Relaxed structures from a DFT study of these cases:
- butanethiol adsorbed on amorphous InGaZnO4 with 6.9 OH per nm²
- the reaction OH* + BuSH → SBu* + H2O (BuSH = butanethiol) on amorphous InGaZnO4 with 6.9 OH per nm²
- the reaction BuSH → SBu* + H* (by S-H scission; BuSH = butanethiol) on amorphous InGaZnO4 with 6.9 OH per nm²

They can include metastable forms and reference structures, such as a clean host or a free molecule. Learned potentials proposed many of the starting structures, and made any amorphous part.

A slab (C4Ga12H24In12O55SZn12), relaxed in r2SCAN+rVV10 with the first 49 atoms held:
120
Lattice="10.829 0 0 0.3179 10.7511 0 0 0 32.5" pbc="T T F"
H 6.159 1.301 6.038
H 9.985 6.903 6
O 6.706 1.677 6.732
H 1.832 8.44 6.737
O 10.09 6.826 6.95
O 8.868 9.608 7.05
H 6.772 5.285 7.134
O 2.513 8.651 7.381
H 3.297 10.146 7.561
Zn 3.717 7.121 7.902
Zn 6.086 3.032 8.03
O 6.423 4.947 7.963
O 2.601 5.678 8.016
In 7.698 0.346 8.124
Zn 0.766 6.134 8.088
Ga 9.493 8.29 8.071
O 3.888 10.652 8.162
O 5.386 7.717 8.442
O 4.489 2.702 9.114
O 0.259 7.92 9.051
O 1.716 3.176 9.243
Zn 1.709 9.127 9.236
Ga 4.83 9.322 9.173
O 7.258 2.042 9.269
In 2.622 1.39 9.402
H 9.552 5.044 9.396
O 10.501 5.272 9.447
O 6.345 10.305 9.376
O 8.415 7.617 9.45
In 3.377 4.463 9.578
In 6.727 6.307 9.645
O 9.246 10.39 9.787
O 0.994 0.127 9.881
O 3.435 8.628 10.243
In 5.629 1.426 10.6
O 8.09 4.944 10.619
O 4.987 5.459 10.582
Ga 10.218 0.599 10.681
O 9.913 2.411 10.734
Zn 8.079 2.971 10.749
In 10.23 7.105 10.838
In 7.68 9.351 10.783
In 0.573 3.853 10.89
O 3.678 0.929 11.12
O 2.184 5.177 11.183
Zn 4.381 7.154 11.381
O 6.286 7.765 11.385
O 6.467 2.804 11.964
Zn 2.419 8.978 11.968
O 0.556 8.512 11.885
O 6.57 0.065 11.974
O 1.544 2.365 12.115
O 10.393 5.542 12.208
Zn 5.664 4.559 12.287
Ga 8.676 4.976 12.437
O 9.958 0.345 12.523
O 8.754 8.313 12.485
Ga 2.899 1.198 12.873
O 3.319 7.322 12.909
Ga 7.096 7.528 13.056
Ga 10.276 9.343 13.099
O 8.908 3.313 13.218
O 7.176 5.706 13.214
In 2.324 5.416 13.278
O 3.069 10.108 13.312
In 10.75 2.188 13.439
In 6.548 1.254 13.601
O 4.269 4.588 13.658
O 4.458 1.658 13.886
Zn 4.114 8.64 14.149
O 6.027 8.364 14.266
O 1.61 1.312 14.44
O 0.94 4.061 14.511
Ga 4.745 3.243 14.799
O 1.387 6.557 14.827
O 10.775 9.587 14.853
O 6.624 2.902 15.017
Ga 8.417 3.389 15.031
O 7.784 10.72 15.004
Zn 1.877 10.276 15.198
H 1.875 7.276 15.276
O 9.746 2.122 15.449
H 5.518 6.452 15.49
O 9.088 4.983 15.603
Zn 9.225 0.317 15.728
Ga 0.204 5.369 15.735
O 2.945 8.706 15.746
Ga 6.936 9.221 15.655
In 1.459 2.54 16.085
O 8.224 8.004 16.095
O 3.58 3.127 16.266
Zn 10.21 8.47 16.355
S 5.9 5.637 16.494
H 3.516 8.932 16.495
H 3.656 3.91 16.827
Ga 8.509 6.31 16.822
O 5.574 9.595 16.812
O 10.407 6.699 16.931
O 1.419 0.656 17.009
H 5.509 10.534 17.008
O 0.933 4.254 17.175
H 3.11 6.366 17.231
O 10.034 10.158 17.402
H 0.629 0.398 17.509
H 5.311 7.606 17.726
C 5.16 6.539 17.903
H 0.43 4.284 17.994
C 3.697 6.211 18.144
H 9.371 10.108 18.096
H 3.593 5.154 18.424
O 8.084 5.8 18.512
H 5.79 6.247 18.743
H 1.032 6.766 18.784
H 3.156 8.124 18.955
H 8.84 5.98 19.079
C 3.126 7.075 19.267
C 1.702 6.687 19.643
H 1.669 5.655 20.006
H 3.78 6.997 20.143
H 1.318 7.328 20.438

A slab (C4Ga12H24In12O55SZn12), relaxed in r2SCAN+rVV10 with the first 49 atoms held:
120
Lattice="10.829 0 0 0.3179 10.7511 0 0 0 32.5" pbc="T T F"
H 6.159 1.301 6.038
H 9.985 6.903 6
O 6.706 1.677 6.732
H 1.832 8.44 6.737
O 10.09 6.826 6.95
O 8.868 9.608 7.05
H 6.772 5.285 7.134
O 2.513 8.651 7.381
H 3.297 10.146 7.561
Zn 3.717 7.121 7.902
Zn 6.086 3.032 8.03
O 6.423 4.947 7.963
O 2.601 5.678 8.016
In 7.698 0.346 8.124
Zn 0.766 6.134 8.088
Ga 9.493 8.29 8.071
O 3.888 10.652 8.162
O 5.386 7.717 8.442
O 4.489 2.702 9.114
O 0.259 7.92 9.051
O 1.716 3.176 9.243
Zn 1.709 9.127 9.236
Ga 4.83 9.322 9.173
O 7.258 2.042 9.269
In 2.622 1.39 9.402
H 9.552 5.044 9.396
O 10.501 5.272 9.447
O 6.345 10.305 9.376
O 8.415 7.617 9.45
In 3.377 4.463 9.578
In 6.727 6.307 9.645
O 9.246 10.39 9.787
O 0.994 0.127 9.881
O 3.435 8.628 10.243
In 5.629 1.426 10.6
O 8.09 4.944 10.619
O 4.987 5.459 10.582
Ga 10.218 0.599 10.681
O 9.913 2.411 10.734
Zn 8.079 2.971 10.749
In 10.23 7.105 10.838
In 7.68 9.351 10.783
In 0.573 3.853 10.89
O 3.678 0.929 11.12
O 2.184 5.177 11.183
Zn 4.381 7.154 11.381
O 6.286 7.765 11.385
O 6.467 2.804 11.964
Zn 2.419 8.978 11.968
O 0.568 8.506 11.873
O 6.59 0.078 11.971
O 1.536 2.361 12.117
O 10.397 5.537 12.214
Zn 5.671 4.576 12.29
Ga 8.676 4.975 12.434
O 8.773 8.322 12.426
O 9.961 0.349 12.521
Ga 2.892 1.193 12.859
O 3.295 7.316 12.903
Ga 7.13 7.545 13.09
Ga 10.28 9.341 13.067
O 8.905 3.3 13.204
O 7.183 5.715 13.217
In 2.296 5.428 13.279
O 3.048 10.107 13.327
In 10.755 2.181 13.454
In 6.534 1.262 13.596
O 4.252 4.604 13.647
O 4.451 1.651 13.859
Zn 4.098 8.607 14.146
O 6.001 8.493 14.185
O 1.635 1.342 14.452
O 0.951 4.057 14.532
Ga 4.715 3.24 14.757
O 1.304 6.587 14.826
O 10.824 9.626 14.806
O 6.586 2.932 15.034
Ga 8.389 3.334 15.004
O 7.43 0.046 15.068
Zn 1.905 10.298 15.175
H 1.858 7.259 15.28
O 9.725 2.094 15.442
O 8.388 7.896 15.356
Ga 7.057 9.172 15.54
O 9.091 4.899 15.597
Zn 9.242 0.292 15.734
O 2.907 8.677 15.728
Ga 0.198 5.334 15.758
In 1.54 2.563 16.101
O 3.616 3.134 16.246
Zn 10.317 8.387 16.175
Ga 8.473 6.405 16.464
H 3.355 8.736 16.578
O 10.288 6.673 16.933
O 1.437 0.664 17.006
H 3.868 3.674 17.037
O 6.18 9.029 17.13
O 0.948 4.27 17.181
O 9.957 9.975 17.322
H 0.663 0.424 17.532
O 7.071 6.281 17.576
H 6.661 7.161 17.648
H 6.1 9.86 17.607
H 5.748 2.379 17.687
H 7.962 1.262 18.005
H 9.298 9.884 18.015
H 0.558 4.354 18.054
H 5.717 5.14 18.208
H 10.014 2.57 18.282
H 7.724 3.763 18.258
C 5.858 2.802 18.689
S 4.828 4.305 18.821
C 8.136 1.768 18.964
C 7.322 3.055 18.993
C 9.626 2.023 19.146
H 10.19 1.094 19.236
H 5.428 2.094 19.401
H 7.771 1.09 19.745
H 9.812 2.619 20.043
H 7.422 3.54 19.969

A slab (C4Ga12H24In12O55SZn12), relaxed in r2SCAN+rVV10 with the first 49 atoms held:
120
Lattice="10.829 0 0 0.3179 10.7511 0 0 0 32.5" pbc="T T F"
H 6.159 1.301 6.038
H 9.985 6.903 6
O 6.706 1.677 6.732
H 1.832 8.44 6.737
O 10.09 6.826 6.95
O 8.868 9.608 7.05
H 6.772 5.285 7.134
O 2.513 8.651 7.381
H 3.297 10.146 7.561
Zn 3.717 7.121 7.902
Zn 6.086 3.032 8.03
O 6.423 4.947 7.963
O 2.601 5.678 8.016
In 7.698 0.346 8.124
Zn 0.766 6.134 8.088
Ga 9.493 8.29 8.071
O 3.888 10.652 8.162
O 5.386 7.717 8.442
O 4.489 2.702 9.114
O 0.259 7.92 9.051
O 1.716 3.176 9.243
Zn 1.709 9.127 9.236
Ga 4.83 9.322 9.173
O 7.258 2.042 9.269
In 2.622 1.39 9.402
H 9.552 5.044 9.396
O 10.501 5.272 9.447
O 6.345 10.305 9.376
O 8.415 7.617 9.45
In 3.377 4.463 9.578
In 6.727 6.307 9.645
O 9.246 10.39 9.787
O 0.994 0.127 9.881
O 3.435 8.628 10.243
In 5.629 1.426 10.6
O 8.09 4.944 10.619
O 4.987 5.459 10.582
Ga 10.218 0.599 10.681
O 9.913 2.411 10.734
Zn 8.079 2.971 10.749
In 10.23 7.105 10.838
In 7.68 9.351 10.783
In 0.573 3.853 10.89
O 3.678 0.929 11.12
O 2.184 5.177 11.183
Zn 4.381 7.154 11.381
O 6.286 7.765 11.385
O 6.467 2.804 11.964
Zn 2.419 8.978 11.968
O 0.575 8.489 11.886
O 6.599 0.084 11.975
O 1.54 2.353 12.099
O 10.382 5.515 12.209
Zn 5.686 4.586 12.293
O 8.779 8.321 12.429
O 9.964 0.335 12.519
Ga 8.672 4.928 12.481
Ga 2.905 1.194 12.862
O 3.31 7.321 12.908
Ga 7.133 7.546 13.074
Ga 10.287 9.33 13.078
O 7.179 5.722 13.213
O 8.873 3.254 13.283
In 2.312 5.432 13.271
O 3.067 10.102 13.321
In 10.748 2.184 13.416
In 6.587 1.31 13.576
O 4.259 4.61 13.647
O 4.466 1.635 13.878
Zn 4.133 8.615 14.133
O 6.035 8.509 14.185
O 1.65 1.339 14.427
O 0.991 4.084 14.507
Ga 4.716 3.236 14.743
O 1.346 6.614 14.827
O 10.849 9.623 14.814
O 6.586 2.971 14.979
O 7.469 0.095 15.072
Ga 8.426 3.319 15.171
Zn 1.936 10.296 15.152
H 1.893 7.294 15.277
O 9.866 2.097 15.446
O 9.155 4.99 15.427
O 8.426 7.972 15.401
Ga 7.074 9.222 15.539
Zn 9.294 0.303 15.71
Ga 0.226 5.37 15.719
O 2.949 8.687 15.728
In 1.441 2.549 16.067
Zn 10.335 8.423 16.229
O 3.587 3.206 16.254
Ga 8.502 6.421 16.398
H 3.406 8.761 16.573
H 3.569 4.05 16.721
O 10.302 6.683 16.937
O 1.458 0.659 16.999
H 6.38 1.622 16.958
O 6.183 9.063 17.12
O 0.951 4.283 17.172
O 7.07 6.104 17.439
O 10.003 10.045 17.35
H 0.682 0.396 17.515
H 5.955 9.9 17.532
H 6.596 6.933 17.602
S 8.049 3.096 17.827
H 4.159 0.991 17.889
H 7.262 4.204 17.864
C 6.73 1.836 17.969
H 0.436 4.317 17.984
H 9.33 9.939 18.028
H 7.228 0.944 18.36
H 5.175 3.206 18.487
C 4.481 1.219 18.911
C 5.589 2.267 18.869
H 4.872 0.291 19.348
H 2.859 2.601 19.273
H 2.486 0.935 19.712
C 3.274 1.688 19.711
H 5.959 2.472 19.879
H 3.546 1.911 20.745

A slab (C4Ga12H24In12O55SZn12), relaxed in r2SCAN+rVV10 with the first 49 atoms held:
120
Lattice="10.829 0 0 0.3179 10.7511 0 0 0 32.5" pbc="T T F"
H 6.159 1.301 6.038
H 9.985 6.903 6
O 6.706 1.677 6.732
H 1.832 8.44 6.737
O 10.09 6.826 6.95
O 8.868 9.608 7.05
H 6.772 5.285 7.134
O 2.513 8.651 7.381
H 3.297 10.146 7.561
Zn 3.717 7.121 7.902
Zn 6.086 3.032 8.03
O 6.423 4.947 7.963
O 2.601 5.678 8.016
In 7.698 0.346 8.124
Zn 0.766 6.134 8.088
Ga 9.493 8.29 8.071
O 3.888 10.652 8.162
O 5.386 7.717 8.442
O 4.489 2.702 9.114
O 0.259 7.92 9.051
O 1.716 3.176 9.243
Zn 1.709 9.127 9.236
Ga 4.83 9.322 9.173
O 7.258 2.042 9.269
In 2.622 1.39 9.402
H 9.552 5.044 9.396
O 10.501 5.272 9.447
O 6.345 10.305 9.376
O 8.415 7.617 9.45
In 3.377 4.463 9.578
In 6.727 6.307 9.645
O 9.246 10.39 9.787
O 0.994 0.127 9.881
O 3.435 8.628 10.243
In 5.629 1.426 10.6
O 8.09 4.944 10.619
O 4.987 5.459 10.582
Ga 10.218 0.599 10.681
O 9.913 2.411 10.734
Zn 8.079 2.971 10.749
In 10.23 7.105 10.838
In 7.68 9.351 10.783
In 0.573 3.853 10.89
O 3.678 0.929 11.12
O 2.184 5.177 11.183
Zn 4.381 7.154 11.381
O 6.286 7.765 11.385
O 6.467 2.804 11.964
Zn 2.419 8.978 11.968
O 0.556 8.513 11.886
O 6.57 0.065 11.975
O 1.544 2.365 12.115
O 10.393 5.542 12.208
Zn 5.664 4.56 12.287
Ga 8.676 4.976 12.436
O 9.957 0.345 12.524
O 8.754 8.313 12.485
Ga 2.9 1.198 12.873
O 3.32 7.322 12.909
Ga 7.096 7.527 13.055
Ga 10.276 9.344 13.099
O 8.908 3.313 13.219
O 7.176 5.706 13.214
In 2.325 5.415 13.278
O 3.069 10.108 13.312
In 10.751 2.189 13.439
In 6.549 1.255 13.601
O 4.27 4.588 13.66
O 4.458 1.657 13.887
Zn 4.115 8.641 14.149
O 6.028 8.362 14.268
O 1.61 1.313 14.44
O 0.939 4.061 14.51
Ga 4.745 3.242 14.8
O 1.389 6.556 14.828
O 10.774 9.587 14.854
O 6.625 2.902 15.017
Ga 8.418 3.39 15.032
O 7.785 10.719 15.003
Zn 1.877 10.276 15.197
H 1.876 7.277 15.276
O 9.747 2.123 15.451
H 5.528 6.44 15.484
O 9.088 4.984 15.603
Zn 9.225 0.318 15.727
Ga 0.204 5.37 15.734
O 2.944 8.706 15.745
Ga 6.935 9.222 15.655
In 1.457 2.54 16.085
O 8.22 8.007 16.105
O 3.58 3.128 16.267
Zn 10.206 8.472 16.357
S 5.906 5.635 16.497
H 3.514 8.933 16.495
H 3.656 3.911 16.827
Ga 8.508 6.309 16.823
O 5.569 9.603 16.806
O 10.406 6.7 16.93
O 1.419 0.656 17.008
H 5.5 10.544 16.992
O 0.932 4.255 17.176
H 3.117 6.361 17.22
O 10.035 10.161 17.403
H 0.63 0.397 17.508
H 5.315 7.617 17.708
C 5.164 6.553 17.896
H 0.422 4.283 17.991
C 3.701 6.227 18.138
H 9.372 10.113 18.097
H 3.598 5.177 18.441
O 8.088 5.796 18.515
H 5.793 6.27 18.74
H 1.034 6.776 18.768
H 3.146 8.158 18.894
H 8.842 5.986 19.082
C 3.125 7.118 19.238
C 1.706 6.73 19.628
H 1.681 5.71 20.024
H 3.781 7.071 20.114
H 1.317 7.394 20.403

A slab (C4Ga12H24In12O55SZn12), relaxed in r2SCAN+rVV10 with the first 49 atoms held:
120
Lattice="10.829 0 0 0.3179 10.7511 0 0 0 32.5" pbc="T T F"
H 6.159 1.301 6.038
H 9.985 6.903 6
O 6.706 1.677 6.732
H 1.832 8.44 6.737
O 10.09 6.826 6.95
O 8.868 9.608 7.05
H 6.772 5.285 7.134
O 2.513 8.651 7.381
H 3.297 10.146 7.561
Zn 3.717 7.121 7.902
Zn 6.086 3.032 8.03
O 6.423 4.947 7.963
O 2.601 5.678 8.016
In 7.698 0.346 8.124
Zn 0.766 6.134 8.088
Ga 9.493 8.29 8.071
O 3.888 10.652 8.162
O 5.386 7.717 8.442
O 4.489 2.702 9.114
O 0.259 7.92 9.051
O 1.716 3.176 9.243
Zn 1.709 9.127 9.236
Ga 4.83 9.322 9.173
O 7.258 2.042 9.269
In 2.622 1.39 9.402
H 9.552 5.044 9.396
O 10.501 5.272 9.447
O 6.345 10.305 9.376
O 8.415 7.617 9.45
In 3.377 4.463 9.578
In 6.727 6.307 9.645
O 9.246 10.39 9.787
O 0.994 0.127 9.881
O 3.435 8.628 10.243
In 5.629 1.426 10.6
O 8.09 4.944 10.619
O 4.987 5.459 10.582
Ga 10.218 0.599 10.681
O 9.913 2.411 10.734
Zn 8.079 2.971 10.749
In 10.23 7.105 10.838
In 7.68 9.351 10.783
In 0.573 3.853 10.89
O 3.678 0.929 11.12
O 2.184 5.177 11.183
Zn 4.381 7.154 11.381
O 6.286 7.765 11.385
O 6.467 2.804 11.964
Zn 2.419 8.978 11.968
O 0.566 8.503 11.88
O 6.588 0.074 11.974
O 1.529 2.354 12.121
O 10.406 5.545 12.214
Zn 5.675 4.574 12.284
Ga 8.681 4.993 12.429
O 8.765 8.322 12.448
O 9.96 0.341 12.523
Ga 2.885 1.191 12.859
O 3.294 7.323 12.902
Ga 7.113 7.55 13.09
Ga 10.282 9.335 13.081
O 8.917 3.312 13.172
O 7.183 5.72 13.215
In 2.289 5.446 13.275
O 3.032 10.112 13.33
In 10.75 2.172 13.456
In 6.515 1.239 13.608
O 4.244 4.614 13.637
O 4.44 1.656 13.862
O 5.989 8.487 14.188
Zn 4.085 8.616 14.153
O 1.624 1.342 14.466
O 0.993 4.072 14.534
Ga 4.721 3.261 14.738
O 1.288 6.612 14.818
O 10.797 9.626 14.831
O 6.587 2.943 14.991
Ga 8.387 3.363 14.962
O 7.353 0.037 15.133
Zn 1.887 10.308 15.201
H 1.837 7.28 15.282
O 9.681 2.085 15.406
O 9.12 4.924 15.532
O 8.346 7.906 15.473
Ga 6.982 9.15 15.604
Zn 9.192 0.285 15.719
O 2.901 8.7 15.739
Ga 0.203 5.351 15.753
In 1.59 2.602 16.089
Zn 10.261 8.409 16.23
O 3.666 3.217 16.279
Ga 8.469 6.365 16.502
H 3.385 8.755 16.571
O 1.467 0.721 17.038
H 4.134 2.726 16.989
O 10.285 6.672 16.952
O 6.02 8.96 17.129
H 7.354 1.979 17.162
O 0.91 4.261 17.188
O 9.934 10.036 17.354
H 0.694 0.502 17.574
O 7.123 5.958 17.605
H 6.561 6.736 17.724
H 5.959 9.767 17.653
H 9.663 2.386 17.928
H 0.374 4.251 17.985
H 9.253 9.929 18.024
C 6.997 2.326 18.135
H 6.811 3.401 18.057
S 5.407 1.449 18.289
C 9.347 2.659 18.942
H 9.209 3.748 18.945
C 8 2 19.224
H 8.13 0.914 19.293
H 5.057 1.906 19.504
H 0.552 2.716 19.736
H 10.567 1.168 19.93
C 10.416 2.25 19.948
H 7.62 2.329 20.197
H 10.129 2.531 20.964

A slab (C4Ga12H24In12O55SZn12), relaxed in r2SCAN+rVV10 with the first 49 atoms held:
120
Lattice="10.829 0 0 0.3179 10.7511 0 0 0 32.5" pbc="T T F"
H 6.159 1.301 6.038
H 9.985 6.903 6
O 6.706 1.677 6.732
H 1.832 8.44 6.737
O 10.09 6.826 6.95
O 8.868 9.608 7.05
H 6.772 5.285 7.134
O 2.513 8.651 7.381
H 3.297 10.146 7.561
Zn 3.717 7.121 7.902
Zn 6.086 3.032 8.03
O 6.423 4.947 7.963
O 2.601 5.678 8.016
In 7.698 0.346 8.124
Zn 0.766 6.134 8.088
Ga 9.493 8.29 8.071
O 3.888 10.652 8.162
O 5.386 7.717 8.442
O 4.489 2.702 9.114
O 0.259 7.92 9.051
O 1.716 3.176 9.243
Zn 1.709 9.127 9.236
Ga 4.83 9.322 9.173
O 7.258 2.042 9.269
In 2.622 1.39 9.402
H 9.552 5.044 9.396
O 10.501 5.272 9.447
O 6.345 10.305 9.376
O 8.415 7.617 9.45
In 3.377 4.463 9.578
In 6.727 6.307 9.645
O 9.246 10.39 9.787
O 0.994 0.127 9.881
O 3.435 8.628 10.243
In 5.629 1.426 10.6
O 8.09 4.944 10.619
O 4.987 5.459 10.582
Ga 10.218 0.599 10.681
O 9.913 2.411 10.734
Zn 8.079 2.971 10.749
In 10.23 7.105 10.838
In 7.68 9.351 10.783
In 0.573 3.853 10.89
O 3.678 0.929 11.12
O 2.184 5.177 11.183
Zn 4.381 7.154 11.381
O 6.286 7.765 11.385
O 6.467 2.804 11.964
Zn 2.419 8.978 11.968
O 0.577 8.487 11.888
O 6.599 0.084 11.976
O 1.539 2.352 12.098
O 10.382 5.512 12.208
Zn 5.686 4.586 12.289
O 8.782 8.321 12.415
O 9.965 0.333 12.517
Ga 8.671 4.931 12.476
Ga 2.902 1.195 12.861
O 3.312 7.324 12.909
Ga 7.141 7.549 13.083
Ga 10.286 9.328 13.076
O 7.177 5.722 13.211
O 8.864 3.248 13.265
In 2.316 5.436 13.266
O 3.06 10.104 13.323
In 10.743 2.182 13.409
In 6.578 1.303 13.582
O 4.262 4.611 13.646
O 4.46 1.637 13.88
Zn 4.131 8.625 14.131
O 6.03 8.523 14.18
O 1.645 1.341 14.426
O 0.992 4.087 14.498
Ga 4.717 3.238 14.744
O 1.331 6.626 14.804
O 10.84 9.63 14.814
O 6.581 2.955 15.006
O 7.47 0.092 15.074
Ga 8.413 3.319 15.144
Zn 1.92 10.301 15.152
H 1.878 7.304 15.255
O 8.427 7.937 15.306
O 9.858 2.111 15.44
O 9.154 4.981 15.396
Ga 7.098 9.208 15.526
Zn 9.288 0.321 15.725
Ga 0.217 5.377 15.695
O 2.936 8.692 15.724
In 1.436 2.56 16.057
O 3.578 3.224 16.247
Zn 10.318 8.418 16.211
Ga 8.485 6.414 16.35
H 3.366 8.729 16.584
H 3.54 4.081 16.69
O 10.283 6.679 16.914
O 1.42 0.679 16.999
O 0.955 4.304 17.153
O 6.322 8.962 17.151
H 5.752 1.295 17.297
O 9.964 10.023 17.34
O 7.1 6.094 17.444
H 0.648 0.423 17.523
H 6.659 6.941 17.616
H 6.066 9.769 17.605
H 5.869 3.693 17.762
S 8.165 3.029 17.873
H 0.499 4.38 17.995
H 9.275 9.94 18.004
H 4.048 10.527 18.025
H 8.347 4.338 18.132
C 5.858 1.596 18.347
C 6.418 3.007 18.404
H 3.808 2.185 18.601
H 6.57 0.902 18.814
C 3.944 0.088 19.05
C 4.517 1.497 19.07
H 6.399 3.389 19.426
H 4.951 10.123 19.507
H 2.999 0.036 19.591
H 4.65 1.829 20.105

A slab (Ga12H14In12O55Zn12), relaxed in r2SCAN+rVV10 with the first 49 atoms held:
105
Lattice="10.829 0 0 0.3179 10.7511 0 0 0 32.5" pbc="T T F"
H 6.159 1.301 6.038
H 9.985 6.903 6
O 6.706 1.677 6.732
H 1.831 8.44 6.737
O 10.09 6.826 6.95
O 8.868 9.608 7.05
H 6.772 5.285 7.134
O 2.513 8.651 7.381
H 3.297 10.146 7.561
Zn 3.717 7.121 7.902
Zn 6.086 3.032 8.03
O 6.423 4.947 7.963
O 2.601 5.678 8.016
In 7.698 0.346 8.124
Zn 0.766 6.134 8.088
Ga 9.493 8.29 8.071
O 3.888 10.652 8.162
O 5.386 7.717 8.442
O 4.489 2.702 9.114
O 0.259 7.92 9.051
O 1.716 3.176 9.243
Zn 1.709 9.127 9.236
Ga 4.83 9.322 9.173
O 7.258 2.042 9.269
In 2.622 1.39 9.402
H 9.552 5.044 9.396
O 10.501 5.272 9.447
O 6.345 10.305 9.376
O 8.415 7.617 9.45
In 3.377 4.463 9.578
In 6.727 6.307 9.645
O 9.246 10.389 9.787
O 0.994 0.127 9.881
O 3.435 8.629 10.243
In 5.629 1.426 10.6
O 8.09 4.944 10.619
O 4.987 5.459 10.582
Ga 10.218 0.599 10.681
O 9.913 2.411 10.734
Zn 8.079 2.971 10.749
In 10.23 7.105 10.838
In 7.68 9.351 10.783
In 0.573 3.853 10.89
O 3.678 0.929 11.12
O 2.184 5.177 11.183
Zn 4.381 7.154 11.381
O 6.287 7.765 11.385
O 6.467 2.804 11.964
Zn 2.419 8.977 11.968
O 0.566 8.504 11.88
O 6.586 0.077 11.971
O 1.538 2.359 12.115
O 10.401 5.538 12.212
Zn 5.675 4.577 12.29
Ga 8.679 4.978 12.435
O 8.769 8.32 12.44
O 9.962 0.343 12.522
Ga 2.892 1.193 12.862
O 3.296 7.317 12.902
Ga 7.121 7.544 13.083
Ga 10.28 9.336 13.081
O 8.907 3.297 13.192
O 7.184 5.716 13.214
In 2.301 5.431 13.277
O 3.045 10.109 13.325
In 10.752 2.177 13.443
In 6.531 1.257 13.599
O 4.258 4.61 13.656
O 4.444 1.653 13.882
Zn 4.096 8.611 14.148
O 5.999 8.487 14.178
O 1.631 1.339 14.452
O 0.961 4.066 14.527
Ga 4.732 3.246 14.76
O 1.324 6.59 14.834
O 10.81 9.62 14.825
O 6.597 2.938 15.009
Ga 8.397 3.35 14.996
O 7.418 0.036 15.067
Zn 1.894 10.297 15.185
H 1.859 7.276 15.288
O 9.733 2.105 15.436
O 9.112 4.927 15.544
O 8.365 7.922 15.452
Ga 7.013 9.176 15.562
Zn 9.222 0.304 15.725
Ga 0.198 5.355 15.748
O 2.916 8.692 15.734
In 1.505 2.567 16.089
Zn 10.268 8.415 16.23
O 3.621 3.187 16.272
Ga 8.46 6.382 16.49
H 3.404 8.771 16.562
H 3.703 3.948 16.857
O 10.283 6.673 16.943
O 1.419 0.682 17.011
O 6.012 9.07 17.076
O 0.964 4.286 17.184
O 9.962 10.04 17.346
H 0.642 0.433 17.531
O 7.054 6.071 17.543
H 5.946 9.902 17.552
H 6.566 6.896 17.672
H 0.492 4.334 18.02
H 9.316 9.97 18.053

A slab (C4Ga12H22In12O54SZn12), relaxed in r2SCAN+rVV10 with the first 49 atoms held:
117
Lattice="10.829 0 0 0.3179 10.7511 0 0 0 32.5" pbc="T T F"
H 6.159 1.301 6.038
H 9.985 6.903 6
O 6.706 1.677 6.732
H 1.831 8.44 6.737
O 10.09 6.826 6.95
O 8.868 9.608 7.05
H 6.772 5.285 7.134
O 2.513 8.651 7.381
H 3.297 10.146 7.561
Zn 3.717 7.121 7.902
Zn 6.086 3.032 8.03
O 6.423 4.947 7.963
O 2.601 5.678 8.016
In 7.698 0.346 8.124
Zn 0.766 6.134 8.088
Ga 9.493 8.29 8.071
O 3.888 10.652 8.162
O 5.386 7.717 8.442
O 4.489 2.702 9.114
O 0.259 7.92 9.051
O 1.716 3.176 9.243
Zn 1.709 9.127 9.236
Ga 4.83 9.322 9.173
O 7.258 2.042 9.269
In 2.622 1.39 9.402
H 9.552 5.044 9.396
O 10.501 5.272 9.447
O 6.345 10.305 9.376
O 8.415 7.617 9.45
In 3.377 4.463 9.578
In 6.727 6.307 9.645
O 9.246 10.389 9.787
O 0.994 0.127 9.881
O 3.435 8.629 10.243
In 5.629 1.426 10.6
O 8.09 4.944 10.619
O 4.987 5.459 10.582
Ga 10.218 0.599 10.681
O 9.913 2.411 10.734
Zn 8.079 2.971 10.749
In 10.23 7.105 10.838
In 7.68 9.351 10.783
In 0.573 3.853 10.89
O 3.678 0.929 11.12
O 2.184 5.177 11.183
Zn 4.381 7.154 11.381
O 6.287 7.765 11.385
O 6.467 2.804 11.964
Zn 2.419 8.977 11.968
O 0.553 8.506 11.9
O 6.589 0.076 11.981
O 1.527 2.346 12.106
O 10.395 5.518 12.193
Zn 5.69 4.574 12.282
O 9.954 0.339 12.527
Ga 8.686 4.954 12.48
O 8.753 8.311 12.494
Ga 2.885 1.192 12.861
O 3.331 7.338 12.905
Ga 7.088 7.527 13.054
Ga 10.27 9.34 13.11
O 8.859 3.26 13.243
O 7.165 5.709 13.2
In 2.359 5.432 13.255
O 3.05 10.113 13.314
In 10.721 2.199 13.427
In 6.59 1.287 13.598
O 4.29 4.614 13.659
O 4.454 1.632 13.876
Zn 4.128 8.652 14.143
O 6.038 8.403 14.251
O 1.577 1.318 14.436
O 1.038 4.082 14.469
Ga 4.727 3.224 14.745
O 1.402 6.638 14.769
O 10.734 9.601 14.88
O 6.599 2.952 15.001
Ga 8.407 3.471 15.114
O 7.765 10.746 15.057
O 9.234 5.167 15.151
H 1.904 7.345 15.227
Zn 1.857 10.29 15.188
O 9.763 2.194 15.495
Ga 0.275 5.417 15.625
Zn 9.218 0.378 15.742
O 2.921 8.728 15.71
Ga 6.892 9.238 15.669
In 1.445 2.563 16.064
O 8.153 7.988 16.161
O 3.59 3.191 16.25
Zn 10.188 8.498 16.406
H 3.475 8.884 16.489
Ga 8.59 6.267 16.55
H 3.56 4.036 16.717
H 5.166 5.716 16.846
O 10.387 6.687 16.914
O 5.557 9.527 16.873
O 1.423 0.693 17.015
O 0.943 4.317 17.11
H 5.432 10.463 17.056
H 2.814 6.727 17.271
O 9.997 10.181 17.418
H 0.641 0.45 17.533
S 7.905 4.439 17.665
H 5.722 3.564 17.921
H 0.434 4.397 17.922
C 5.356 5.695 17.929
H 9.332 10.148 18.11
H 5.903 6.617 18.156
C 6.19 4.479 18.293
C 3.095 6.802 18.323
H 3.563 7.777 18.473
H 3.543 4.714 18.596
C 4.044 5.683 18.717
H 2.172 6.77 18.905
H 6.272 4.397 19.378
H 4.284 5.752 19.783
